Relaxed structures from a DFT study of these cases:
- a 2-atom Al cluster on Ru(0001), with a full layer of H in fcc hollows
- a single Al adatom on Ru(0001), with a full layer of H in fcc hollows
- a 3-atom Al cluster on Ru(0001), with a full layer of H in fcc hollows
- a 4-atom Al cluster on Ru(0001), with a full layer of H in fcc hollows
- a 5-atom Al cluster on Ru(0001), with a full layer of H in fcc hollows
- a 6-atom Al cluster on Ru(0001), with a full layer of H in fcc hollows

They can include metastable forms and reference structures, such as a clean host or a free molecule. Learned potentials proposed many of the starting structures, and made any amorphous part.

A slab (Al2H16Ru64), relaxed in PBEsol with the first 32 atoms held:
82
Lattice="10.788 0 0 -5.394 9.3427 0 0 0 25.9" pbc="T T F"
Ru -0.002 1.559 2
Ru 2.695 1.559 2
Ru 5.392 1.559 2
Ru 8.089 1.559 2
Ru -1.35 3.894 2
Ru 1.347 3.894 2
Ru 4.044 3.894 2
Ru 6.741 3.894 2
Ru -2.699 6.23 2
Ru -0.002 6.23 2
Ru 2.695 6.23 2
Ru 5.392 6.23 2
Ru -4.047 8.566 2
Ru -1.35 8.566 2
Ru 1.347 8.566 2
Ru 4.044 8.566 2
Ru 1.347 0.78 4.126
Ru 4.044 0.78 4.126
Ru 6.741 0.78 4.126
Ru 9.438 0.78 4.126
Ru -0.002 3.116 4.126
Ru 2.695 3.116 4.126
Ru 5.392 3.116 4.126
Ru 8.089 3.116 4.126
Ru -1.35 5.452 4.126
Ru 1.347 5.452 4.126
Ru 4.044 5.452 4.126
Ru 6.741 5.452 4.126
Ru -2.699 7.787 4.126
Ru -0.002 7.787 4.126
Ru 2.695 7.787 4.126
Ru 5.392 7.787 4.126
Ru -0.003 1.561 6.221
Ru 2.694 1.56 6.224
Ru 5.394 1.56 6.224
Ru 8.09 1.561 6.221
Ru -1.35 3.895 6.215
Ru 1.345 3.894 6.221
Ru 4.044 3.891 6.226
Ru 6.743 3.894 6.221
Ru -2.698 6.228 6.221
Ru -0.003 6.228 6.221
Ru 2.695 6.23 6.216
Ru 5.393 6.23 6.216
Ru -4.044 8.568 6.226
Ru -1.35 8.564 6.224
Ru 1.343 8.568 6.226
Ru 4.044 8.566 6.216
Ru 9.438 0.746 8.316
Ru 1.354 0.777 8.329
Ru 4.044 0.78 8.326
Ru 6.733 0.777 8.329
Ru 2.701 3.111 8.329
Ru 5.386 3.111 8.329
Ru 1.376 5.469 8.315
Ru 4.044 5.454 8.323
Ru 6.711 5.469 8.316
Ru -2.697 7.795 8.329
Ru -0.003 7.795 8.329
Ru 2.697 7.786 8.323
Ru 5.39 7.786 8.323
Ru 0.023 3.102 8.366
Ru 8.064 3.101 8.366
Ru -1.35 5.48 8.367
H 2.693 0 9.368
H 5.395 0 9.367
H 1.336 2.344 9.391
H 4.044 2.341 9.367
H 6.751 2.344 9.391
H 9.438 2.261 9.377
H 0.065 4.713 9.378
H 2.702 4.68 9.363
H 5.386 4.68 9.364
H 8.022 4.713 9.377
H -1.351 6.996 9.391
H 1.356 7.011 9.363
H 4.044 7.008 9.36
H 6.731 7.011 9.363
H 2.698 9.335 9.364
H 5.39 9.335 9.363
Al -1.35 3.896 10.431
Al -1.419 3.794 13.149

A slab (Al3H16Ru64), relaxed in r2SCAN+rVV10 with the first 32 atoms held:
83
Lattice="10.788 0 0 -5.394 9.3427 0 0 0 25.9" pbc="T T F"
Ru -0.002 1.559 2
Ru 2.695 1.559 2
Ru 5.392 1.559 2
Ru 8.089 1.559 2
Ru -1.35 3.894 2
Ru 1.347 3.894 2
Ru 4.044 3.894 2
Ru 6.741 3.894 2
Ru -2.699 6.23 2
Ru -0.002 6.23 2
Ru 2.695 6.23 2
Ru 5.392 6.23 2
Ru -4.047 8.566 2
Ru -1.35 8.566 2
Ru 1.347 8.566 2
Ru 4.044 8.566 2
Ru 1.347 0.78 4.126
Ru 4.044 0.78 4.126
Ru 6.741 0.78 4.126
Ru 9.438 0.78 4.126
Ru -0.002 3.116 4.126
Ru 2.695 3.116 4.126
Ru 5.392 3.116 4.126
Ru 8.089 3.116 4.126
Ru -1.35 5.452 4.126
Ru 1.347 5.452 4.126
Ru 4.044 5.452 4.126
Ru 6.741 5.452 4.126
Ru -2.699 7.787 4.126
Ru -0.002 7.787 4.126
Ru 2.695 7.787 4.126
Ru 5.392 7.787 4.126
Ru -0.002 1.56 6.228
Ru 2.696 1.559 6.228
Ru 5.392 1.565 6.224
Ru 8.088 1.559 6.228
Ru -1.349 3.882 6.218
Ru 1.345 3.882 6.218
Ru 4.04 3.885 6.23
Ru 6.745 3.885 6.23
Ru -2.701 6.225 6.22
Ru -0.002 6.231 6.218
Ru 2.697 6.225 6.22
Ru 5.392 6.225 6.245
Ru -4.048 8.576 6.239
Ru -1.352 8.561 6.217
Ru 1.349 8.561 6.217
Ru 4.045 8.576 6.239
Ru 4.065 0.759 8.342
Ru 6.718 0.759 8.343
Ru -0.002 3.148 8.319
Ru -1.347 5.46 8.322
Ru 1.343 5.46 8.322
Ru 4.029 5.492 8.327
Ru 6.755 5.492 8.327
Ru -2.701 7.75 8.325
Ru -0.002 7.737 8.323
Ru 2.697 7.75 8.325
Ru 5.392 7.785 8.346
Ru 1.339 0.764 8.429
Ru 9.445 0.764 8.428
Ru 2.703 3.135 8.412
Ru 5.392 3.104 8.444
Ru 8.082 3.135 8.412
H 5.392 4.707 9.331
H -0.002 0.029 9.448
H -1.285 2.39 9.415
H 1.28 2.388 9.416
H -2.633 4.67 9.384
H -0.002 4.667 9.377
H 2.628 4.67 9.384
H -1.345 6.998 9.384
H 1.341 6.998 9.383
H 4.042 7.002 9.391
H 6.743 7.002 9.391
H -2.732 9.253 9.386
H -0.003 9.259 9.365
H 2.724 9.254 9.384
H 4.047 3.158 9.594
H 6.735 3.158 9.594
Al 2.812 1.594 10.444
Al 7.972 1.594 10.444
Al 5.392 1.597 10.512

A slab (Al3H16Ru64), relaxed in r2SCAN+rVV10 with the first 32 atoms held:
83
Lattice="10.788 0 0 -5.394 9.3427 0 0 0 25.9" pbc="T T F"
Ru -0.002 1.559 2
Ru 2.695 1.559 2
Ru 5.392 1.559 2
Ru 8.089 1.559 2
Ru -1.35 3.894 2
Ru 1.347 3.894 2
Ru 4.044 3.894 2
Ru 6.741 3.894 2
Ru -2.699 6.23 2
Ru -0.002 6.23 2
Ru 2.695 6.23 2
Ru 5.392 6.23 2
Ru -4.047 8.566 2
Ru -1.35 8.566 2
Ru 1.347 8.566 2
Ru 4.044 8.566 2
Ru 1.347 0.78 4.126
Ru 4.044 0.78 4.126
Ru 6.741 0.78 4.126
Ru 9.438 0.78 4.126
Ru -0.002 3.116 4.126
Ru 2.695 3.116 4.126
Ru 5.392 3.116 4.126
Ru 8.089 3.116 4.126
Ru -1.35 5.452 4.126
Ru 1.347 5.452 4.126
Ru 4.044 5.452 4.126
Ru 6.741 5.452 4.126
Ru -2.699 7.787 4.126
Ru -0.002 7.787 4.126
Ru 2.695 7.787 4.126
Ru 5.392 7.787 4.126
Ru -0.001 1.56 6.216
Ru 2.697 1.553 6.221
Ru 5.393 1.554 6.244
Ru 8.088 1.559 6.228
Ru -1.354 3.888 6.211
Ru 1.351 3.89 6.216
Ru 4.045 3.906 6.239
Ru 6.743 3.904 6.239
Ru -2.702 6.231 6.228
Ru 0.002 6.241 6.223
Ru 2.694 6.231 6.224
Ru 5.392 6.234 6.234
Ru -4.047 8.55 6.222
Ru -1.354 8.557 6.23
Ru 1.352 8.557 6.229
Ru 4.048 8.555 6.221
Ru 1.342 0.786 8.324
Ru 4.031 0.816 8.329
Ru 6.75 0.816 8.328
Ru 9.446 0.791 8.325
Ru -0.007 3.069 8.321
Ru 2.696 3.08 8.328
Ru 5.381 3.103 8.338
Ru 8.096 3.103 8.346
Ru -1.318 5.429 8.302
Ru 1.33 5.432 8.342
Ru 5.396 7.823 8.324
Ru 4.045 5.434 8.421
Ru -2.69 7.797 8.417
Ru 0.001 7.781 8.446
Ru 2.69 7.803 8.413
Ru 6.753 5.42 8.456
H 5.391 0.04 9.341
H -0.001 0.005 9.385
H 8.153 0.008 9.378
H -1.349 2.341 9.394
H 1.342 2.328 9.381
H 4.035 2.329 9.393
H 6.758 2.306 9.379
H -0.008 4.587 9.358
H 2.722 4.583 9.389
H 5.356 4.724 9.435
H 4.111 7.056 9.413
H 6.686 7.067 9.428
H -2.761 9.341 9.383
H 7.583 4.41 9.608
H -1.341 7.81 9.601
H 1.356 7.837 9.595
Al -2.574 6.147 10.402
Al -0.016 6.255 10.502
Al 2.566 6.273 10.45

A slab (Al3H16Ru64), relaxed in r2SCAN+rVV10 with the first 32 atoms held:
83
Lattice="10.788 0 0 -5.394 9.3427 0 0 0 25.9" pbc="T T F"
Ru -0.002 1.559 2
Ru 2.695 1.559 2
Ru 5.392 1.559 2
Ru 8.089 1.559 2
Ru -1.35 3.894 2
Ru 1.347 3.894 2
Ru 4.044 3.894 2
Ru 6.741 3.894 2
Ru -2.699 6.23 2
Ru -0.002 6.23 2
Ru 2.695 6.23 2
Ru 5.392 6.23 2
Ru -4.047 8.566 2
Ru -1.35 8.566 2
Ru 1.347 8.566 2
Ru 4.044 8.566 2
Ru 1.347 0.78 4.126
Ru 4.044 0.78 4.126
Ru 6.741 0.78 4.126
Ru 9.438 0.78 4.126
Ru -0.002 3.116 4.126
Ru 2.695 3.116 4.126
Ru 5.392 3.116 4.126
Ru 8.089 3.116 4.126
Ru -1.35 5.452 4.126
Ru 1.347 5.452 4.126
Ru 4.044 5.452 4.126
Ru 6.741 5.452 4.126
Ru -2.699 7.787 4.126
Ru -0.002 7.787 4.126
Ru 2.695 7.787 4.126
Ru 5.392 7.787 4.126
Ru 5.392 1.549 6.213
Ru -0.002 1.565 6.237
Ru 2.702 1.562 6.237
Ru 8.083 1.562 6.237
Ru -1.356 3.892 6.226
Ru 1.352 3.892 6.226
Ru 4.035 3.899 6.214
Ru 6.749 3.899 6.214
Ru -2.703 6.227 6.225
Ru -0.002 6.23 6.205
Ru 2.7 6.227 6.225
Ru 5.392 6.223 6.237
Ru -4.042 8.562 6.237
Ru -1.35 8.572 6.225
Ru 1.346 8.572 6.225
Ru 4.038 8.562 6.237
Ru 5.392 3.116 8.248
Ru 1.321 0.765 8.332
Ru 9.464 0.765 8.332
Ru -0.002 3.111 8.336
Ru -1.315 5.473 8.317
Ru 1.311 5.473 8.317
Ru -0.002 7.746 8.317
Ru -2.702 7.79 8.336
Ru 2.699 7.79 8.336
Ru 5.392 7.818 8.333
Ru 4.022 0.777 8.434
Ru 6.763 0.777 8.435
Ru 2.682 3.098 8.434
Ru 8.103 3.098 8.434
Ru 4.051 5.472 8.434
Ru 6.734 5.472 8.433
H -0.002 0.002 9.395
H -1.305 2.382 9.396
H 1.302 2.383 9.396
H -2.581 4.739 9.386
H -0.002 4.67 9.377
H 2.579 4.742 9.387
H -3.987 7.026 9.394
H -1.353 7.01 9.378
H 1.35 7.01 9.378
H 3.983 7.025 9.395
H 0.002 9.211 9.386
H -2.682 9.283 9.396
H 2.68 9.283 9.395
H 3.392 1.956 9.645
H 7.391 1.956 9.647
H 5.391 5.432 9.641
Al 5.392 1.586 10.384
Al 4.066 3.884 10.386
Al 6.718 3.886 10.386

A slab (Al3H16Ru64), relaxed in r2SCAN+rVV10 with the first 32 atoms held:
83
Lattice="10.788 0 0 -5.394 9.3427 0 0 0 25.9" pbc="T T F"
Ru -0.002 1.559 2
Ru 2.695 1.559 2
Ru 5.392 1.559 2
Ru 8.089 1.559 2
Ru -1.35 3.894 2
Ru 1.347 3.894 2
Ru 4.044 3.894 2
Ru 6.741 3.894 2
Ru -2.699 6.23 2
Ru -0.002 6.23 2
Ru 2.695 6.23 2
Ru 5.392 6.23 2
Ru -4.047 8.566 2
Ru -1.35 8.566 2
Ru 1.347 8.566 2
Ru 4.044 8.566 2
Ru 1.347 0.78 4.126
Ru 4.044 0.78 4.126
Ru 6.741 0.78 4.126
Ru 9.438 0.78 4.126
Ru -0.002 3.116 4.126
Ru 2.695 3.116 4.126
Ru 5.392 3.116 4.126
Ru 8.089 3.116 4.126
Ru -1.35 5.452 4.126
Ru 1.347 5.452 4.126
Ru 4.044 5.452 4.126
Ru 6.741 5.452 4.126
Ru -2.699 7.787 4.126
Ru -0.002 7.787 4.126
Ru 2.695 7.787 4.126
Ru 5.392 7.787 4.126
Ru -0.004 1.559 6.247
Ru 2.7 1.556 6.231
Ru 5.395 1.56 6.229
Ru 8.086 1.561 6.222
Ru -1.35 3.907 6.223
Ru 1.334 3.895 6.23
Ru 4.043 3.895 6.205
Ru 6.743 3.905 6.226
Ru -2.705 6.225 6.242
Ru -0.003 6.22 6.215
Ru 2.696 6.215 6.243
Ru 5.397 6.224 6.234
Ru -4.04 8.563 6.225
Ru -1.348 8.563 6.221
Ru 1.34 8.568 6.21
Ru 4.045 8.575 6.229
Ru 1.343 0.753 8.336
Ru 9.441 0.751 8.332
Ru 2.697 3.146 8.319
Ru 5.377 3.142 8.319
Ru 8.068 3.119 8.311
Ru 1.346 5.445 8.348
Ru 4.036 5.436 8.312
Ru -2.704 7.834 8.328
Ru 0.011 7.782 8.303
Ru 2.701 7.763 8.325
Ru 5.374 7.813 8.32
Ru 6.778 0.75 8.408
Ru 4.024 0.764 8.429
Ru -0.004 3.08 8.401
Ru -1.326 5.445 8.448
Ru 6.688 5.437 8.516
H 1.416 2.317 9.319
H -4.077 7.075 9.332
H -1.315 7.057 9.342
H 0 0.026 9.397
H 2.702 0.01 9.429
H 8.02 1.75 9.386
H 3.919 2.347 9.395
H 2.658 4.645 9.401
H 1.372 7.02 9.367
H 4.035 7.009 9.363
H -0.009 9.239 9.412
H 2.673 9.208 9.4
H -0.07 5.229 9.608
H -2.634 5.588 9.557
H -0.081 2.893 10.149
H 6.169 5.406 10.124
Al 5.402 1.581 10.408
Al 6.746 3.72 10.447
Al -1.484 3.878 10.37

A slab (Al3H16Ru64, net moment 0.6 μB), relaxed in r2SCAN+rVV10 with the first 32 atoms held:
83
Lattice="10.788 0 0 -5.394 9.3427 0 0 0 25.9" pbc="T T F"
Ru -0.002 1.559 2
Ru 2.695 1.559 2
Ru 5.392 1.559 2
Ru 8.089 1.559 2
Ru -1.35 3.894 2
Ru 1.347 3.894 2
Ru 4.044 3.894 2
Ru 6.741 3.894 2
Ru -2.699 6.23 2
Ru -0.002 6.23 2
Ru 2.695 6.23 2
Ru 5.392 6.23 2
Ru -4.047 8.566 2
Ru -1.35 8.566 2
Ru 1.347 8.566 2
Ru 4.044 8.566 2
Ru 1.347 0.78 4.126
Ru 4.044 0.78 4.126
Ru 6.741 0.78 4.126
Ru 9.438 0.78 4.126
Ru -0.002 3.116 4.126
Ru 2.695 3.116 4.126
Ru 5.392 3.116 4.126
Ru 8.089 3.116 4.126
Ru -1.35 5.452 4.126
Ru 1.347 5.452 4.126
Ru 4.044 5.452 4.126
Ru 6.741 5.452 4.126
Ru -2.699 7.787 4.126
Ru -0.002 7.787 4.126
Ru 2.695 7.787 4.126
Ru 5.392 7.787 4.126
Ru 2.7 1.55 6.226
Ru 8.085 1.55 6.226
Ru -0.002 1.559 6.22
Ru 5.392 1.55 6.227
Ru -1.353 3.894 6.22
Ru 1.35 3.894 6.22
Ru 4.044 3.892 6.234
Ru 6.74 3.892 6.234
Ru -2.699 6.23 6.229
Ru -0.002 6.227 6.226
Ru 2.695 6.23 6.229
Ru 5.392 6.231 6.231
Ru -4.043 8.563 6.227
Ru -1.347 8.568 6.231
Ru 1.344 8.568 6.231
Ru 4.04 8.563 6.227
Ru 1.309 0.797 8.32
Ru 9.475 0.797 8.32
Ru -0.002 3.116 8.328
Ru 2.688 3.127 8.332
Ru 5.392 3.143 8.328
Ru 8.096 3.127 8.332
Ru -1.355 5.408 8.327
Ru 1.351 5.408 8.327
Ru 4.053 5.444 8.34
Ru 6.732 5.444 8.34
Ru 5.392 7.776 8.335
Ru 4.052 0.793 8.421
Ru 6.733 0.793 8.42
Ru -2.726 7.769 8.394
Ru -0.002 7.765 8.374
Ru 2.722 7.769 8.394
H -0.002 0.013 9.381
H 2.611 0.068 9.387
H 8.174 0.066 9.388
H -1.345 2.338 9.371
H 1.341 2.338 9.371
H 3.975 2.34 9.383
H 6.81 2.34 9.383
H -0.002 4.668 9.385
H 2.694 4.657 9.382
H 5.392 4.674 9.387
H 8.091 4.657 9.382
H -1.422 6.914 9.387
H 1.418 6.915 9.387
H -4.034 7.016 9.405
H 4.031 7.016 9.405
H 5.394 0.783 9.613
Al -1.406 8.591 10.441
Al 1.401 8.592 10.441
Al -0.002 8.392 12.608

A slab (Al3H16Ru64), relaxed in RPBE with the first 32 atoms held:
83
Lattice="10.788 0 0 -5.394 9.3427 0 0 0 25.9" pbc="T T F"
Ru -0.002 1.559 2
Ru 2.695 1.559 2
Ru 5.392 1.559 2
Ru 8.089 1.559 2
Ru -1.35 3.894 2
Ru 1.347 3.894 2
Ru 4.044 3.894 2
Ru 6.741 3.894 2
Ru -2.699 6.23 2
Ru -0.002 6.23 2
Ru 2.695 6.23 2
Ru 5.392 6.23 2
Ru -4.047 8.566 2
Ru -1.35 8.566 2
Ru 1.347 8.566 2
Ru 4.044 8.566 2
Ru 1.347 0.78 4.126
Ru 4.044 0.78 4.126
Ru 6.741 0.78 4.126
Ru 9.438 0.78 4.126
Ru -0.002 3.116 4.126
Ru 2.695 3.116 4.126
Ru 5.392 3.116 4.126
Ru 8.089 3.116 4.126
Ru -1.35 5.452 4.126
Ru 1.347 5.452 4.126
Ru 4.044 5.452 4.126
Ru 6.741 5.452 4.126
Ru -2.699 7.787 4.126
Ru -0.002 7.787 4.126
Ru 2.695 7.787 4.126
Ru 5.392 7.787 4.126
Ru -0.002 1.558 6.273
Ru 2.697 1.558 6.276
Ru 5.393 1.564 6.276
Ru 8.088 1.558 6.276
Ru -1.35 3.883 6.263
Ru 1.346 3.883 6.263
Ru 4.039 3.883 6.278
Ru 6.745 3.883 6.278
Ru -2.701 6.226 6.267
Ru -0.001 6.23 6.264
Ru 2.698 6.226 6.267
Ru 5.392 6.226 6.293
Ru -4.048 8.577 6.285
Ru -1.352 8.564 6.261
Ru 1.349 8.564 6.261
Ru 4.044 8.577 6.285
Ru 4.06 0.76 8.44
Ru 6.725 0.76 8.44
Ru -0.002 3.139 8.4
Ru -1.348 5.458 8.411
Ru 1.345 5.458 8.411
Ru 4.033 5.485 8.414
Ru 6.752 5.485 8.414
Ru -0.002 7.744 8.41
Ru -2.699 7.757 8.414
Ru 2.696 7.756 8.414
Ru 5.392 7.786 8.435
Ru 1.34 0.764 8.536
Ru 9.445 0.764 8.536
Ru 2.701 3.131 8.522
Ru 8.084 3.131 8.522
Ru 5.392 3.109 8.558
H -1.272 2.397 9.54
H 1.268 2.395 9.54
H -2.631 4.677 9.499
H -0.001 4.666 9.472
H 2.627 4.676 9.499
H 5.392 4.716 9.461
H -4.041 7.003 9.49
H -1.343 6.998 9.484
H 1.34 6.998 9.484
H 4.038 7.003 9.49
H -2.729 9.245 9.518
H 2.724 9.246 9.517
H -0.002 9.26 9.489
H -0.001 0.023 9.569
H 4.041 3.169 9.728
H 6.742 3.169 9.729
Al 2.793 1.593 10.614
Al 7.992 1.593 10.615
Al 5.393 1.601 10.668

A slab (Al3H16Ru64), relaxed in PBEsol with the first 32 atoms held:
83
Lattice="10.788 0 0 -5.394 9.3427 0 0 0 25.9" pbc="T T F"
Ru -0.002 1.559 2
Ru 2.695 1.559 2
Ru 5.392 1.559 2
Ru 8.089 1.559 2
Ru -1.35 3.894 2
Ru 1.347 3.894 2
Ru 4.044 3.894 2
Ru 6.741 3.894 2
Ru -2.699 6.23 2
Ru -0.002 6.23 2
Ru 2.695 6.23 2
Ru 5.392 6.23 2
Ru -4.047 8.566 2
Ru -1.35 8.566 2
Ru 1.347 8.566 2
Ru 4.044 8.566 2
Ru 1.347 0.78 4.126
Ru 4.044 0.78 4.126
Ru 6.741 0.78 4.126
Ru 9.438 0.78 4.126
Ru -0.002 3.116 4.126
Ru 2.695 3.116 4.126
Ru 5.392 3.116 4.126
Ru 8.089 3.116 4.126
Ru -1.35 5.452 4.126
Ru 1.347 5.452 4.126
Ru 4.044 5.452 4.126
Ru 6.741 5.452 4.126
Ru -2.699 7.787 4.126
Ru -0.002 7.787 4.126
Ru 2.695 7.787 4.126
Ru 5.392 7.787 4.126
Ru -0.002 1.56 6.223
Ru 2.697 1.558 6.223
Ru 5.392 1.563 6.221
Ru 8.088 1.558 6.223
Ru -1.349 3.884 6.209
Ru 1.346 3.884 6.209
Ru 4.04 3.887 6.223
Ru 6.745 3.887 6.223
Ru -2.701 6.225 6.212
Ru -0.002 6.231 6.209
Ru 2.698 6.225 6.212
Ru 5.392 6.226 6.235
Ru -4.048 8.576 6.231
Ru -1.352 8.563 6.211
Ru 1.348 8.563 6.211
Ru 4.044 8.576 6.231
Ru 4.064 0.757 8.335
Ru 6.72 0.757 8.335
Ru -0.002 3.149 8.303
Ru -1.347 5.461 8.308
Ru 1.343 5.461 8.308
Ru 4.031 5.491 8.316
Ru 6.754 5.491 8.316
Ru -0.002 7.74 8.309
Ru -2.7 7.753 8.312
Ru 2.697 7.753 8.312
Ru 5.392 7.786 8.334
Ru 1.34 0.765 8.409
Ru 9.445 0.765 8.409
Ru 2.7 3.135 8.392
Ru 5.392 3.107 8.418
Ru 8.084 3.135 8.392
H 5.392 4.714 9.324
H -0.002 0.02 9.431
H -1.268 2.394 9.396
H 1.264 2.394 9.396
H -2.638 4.678 9.37
H -0.002 4.671 9.36
H 2.635 4.678 9.37
H -4.044 7.005 9.376
H -1.346 6.996 9.366
H 1.342 6.996 9.366
H 4.041 7.005 9.376
H -2.722 9.245 9.372
H 2.718 9.246 9.372
H -0.002 9.252 9.357
H 4.046 3.209 9.574
H 6.739 3.209 9.574
Al 2.808 1.609 10.435
Al 7.977 1.609 10.435
Al 5.392 1.621 10.493

A slab (Al3H16Ru64), relaxed in RPBE with the first 32 atoms held:
83
Lattice="10.788 0 0 -5.394 9.3427 0 0 0 25.9" pbc="T T F"
Ru -0.002 1.559 2
Ru 2.695 1.559 2
Ru 5.392 1.559 2
Ru 8.089 1.559 2
Ru -1.35 3.894 2
Ru 1.347 3.894 2
Ru 4.044 3.894 2
Ru 6.741 3.894 2
Ru -2.699 6.23 2
Ru -0.002 6.23 2
Ru 2.695 6.23 2
Ru 5.392 6.23 2
Ru -4.047 8.566 2
Ru -1.35 8.566 2
Ru 1.347 8.566 2
Ru 4.044 8.566 2
Ru 1.347 0.78 4.126
Ru 4.044 0.78 4.126
Ru 6.741 0.78 4.126
Ru 9.438 0.78 4.126
Ru -0.002 3.116 4.126
Ru 2.695 3.116 4.126
Ru 5.392 3.116 4.126
Ru 8.089 3.116 4.126
Ru -1.35 5.452 4.126
Ru 1.347 5.452 4.126
Ru 4.044 5.452 4.126
Ru 6.741 5.452 4.126
Ru -2.699 7.787 4.126
Ru -0.002 7.787 4.126
Ru 2.695 7.787 4.126
Ru 5.392 7.787 4.126
Ru 2.699 1.549 6.269
Ru 5.392 1.547 6.277
Ru 8.085 1.549 6.269
Ru -0.002 1.556 6.27
Ru -1.353 3.893 6.267
Ru 1.349 3.893 6.267
Ru 4.044 3.891 6.282
Ru 6.74 3.891 6.282
Ru -2.699 6.232 6.277
Ru -0.002 6.231 6.27
Ru 2.695 6.232 6.277
Ru 5.392 6.231 6.277
Ru -4.041 8.562 6.276
Ru -1.346 8.566 6.277
Ru 1.342 8.566 6.277
Ru 4.037 8.562 6.276
Ru 1.321 0.792 8.413
Ru 9.463 0.792 8.413
Ru -0.002 3.115 8.42
Ru 2.69 3.123 8.422
Ru 5.392 3.14 8.418
Ru 8.094 3.123 8.422
Ru -1.353 5.418 8.418
Ru 1.35 5.419 8.418
Ru 4.051 5.445 8.432
Ru 6.733 5.445 8.432
Ru 5.392 7.775 8.425
Ru 4.051 0.787 8.532
Ru 6.733 0.787 8.532
Ru -2.716 7.772 8.511
Ru -0.002 7.766 8.457
Ru 2.713 7.772 8.511
H -0.002 0.014 9.48
H 2.613 0.068 9.533
H 8.171 0.067 9.533
H -1.344 2.335 9.478
H 1.34 2.335 9.478
H 3.975 2.345 9.5
H 6.81 2.345 9.5
H -0.002 4.665 9.487
H 2.692 4.656 9.485
H 5.392 4.676 9.493
H 8.093 4.656 9.485
H -1.412 6.914 9.523
H 1.408 6.914 9.523
H -4.036 7.014 9.52
H 4.033 7.014 9.52
H 5.393 0.798 9.74
Al -1.38 8.592 10.641
Al 1.376 8.593 10.641
Al -0.002 8.474 12.992

A slab (Al3H16Ru64), relaxed in PBEsol with the first 32 atoms held:
83
Lattice="10.788 0 0 -5.394 9.3427 0 0 0 25.9" pbc="T T F"
Ru -0.002 1.559 2
Ru 2.695 1.559 2
Ru 5.392 1.559 2
Ru 8.089 1.559 2
Ru -1.35 3.894 2
Ru 1.347 3.894 2
Ru 4.044 3.894 2
Ru 6.741 3.894 2
Ru -2.699 6.23 2
Ru -0.002 6.23 2
Ru 2.695 6.23 2
Ru 5.392 6.23 2
Ru -4.047 8.566 2
Ru -1.35 8.566 2
Ru 1.347 8.566 2
Ru 4.044 8.566 2
Ru 1.347 0.78 4.126
Ru 4.044 0.78 4.126
Ru 6.741 0.78 4.126
Ru 9.438 0.78 4.126
Ru -0.002 3.116 4.126
Ru 2.695 3.116 4.126
Ru 5.392 3.116 4.126
Ru 8.089 3.116 4.126
Ru -1.35 5.452 4.126
Ru 1.347 5.452 4.126
Ru 4.044 5.452 4.126
Ru 6.741 5.452 4.126
Ru -2.699 7.787 4.126
Ru -0.002 7.787 4.126
Ru 2.695 7.787 4.126
Ru 5.392 7.787 4.126
Ru 2.699 1.55 6.216
Ru 5.392 1.549 6.223
Ru -0.002 1.558 6.211
Ru 8.085 1.55 6.216
Ru -1.353 3.893 6.212
Ru 1.349 3.893 6.212
Ru 4.044 3.891 6.225
Ru 6.74 3.891 6.225
Ru -2.699 6.23 6.223
Ru -0.002 6.231 6.222
Ru 2.695 6.23 6.223
Ru 5.392 6.231 6.223
Ru -4.042 8.563 6.222
Ru -1.346 8.566 6.226
Ru 1.342 8.566 6.226
Ru 4.039 8.563 6.222
Ru 1.313 0.797 8.308
Ru 9.472 0.797 8.308
Ru -0.002 3.115 8.314
Ru 2.69 3.126 8.318
Ru 5.392 3.141 8.317
Ru 8.095 3.126 8.318
Ru -1.354 5.412 8.315
Ru 1.35 5.412 8.315
Ru 4.053 5.445 8.328
Ru 6.732 5.445 8.328
Ru 5.392 7.776 8.323
Ru 4.051 0.791 8.4
Ru 6.733 0.791 8.4
Ru -2.72 7.771 8.383
Ru -0.002 7.759 8.356
Ru 2.716 7.771 8.383
H -0.002 0.012 9.362
H 2.607 0.072 9.372
H 8.178 0.071 9.372
H -1.346 2.338 9.355
H 1.342 2.338 9.355
H 3.982 2.342 9.37
H 6.803 2.342 9.37
H -0.002 4.663 9.365
H 2.694 4.657 9.364
H 5.392 4.675 9.373
H 8.091 4.657 9.364
H -1.415 6.907 9.379
H 1.411 6.908 9.379
H -4.037 7.013 9.392
H 4.033 7.013 9.391
H 5.393 0.84 9.597
Al -1.387 8.603 10.446
Al 1.382 8.604 10.446
Al -0.002 8.372 12.692
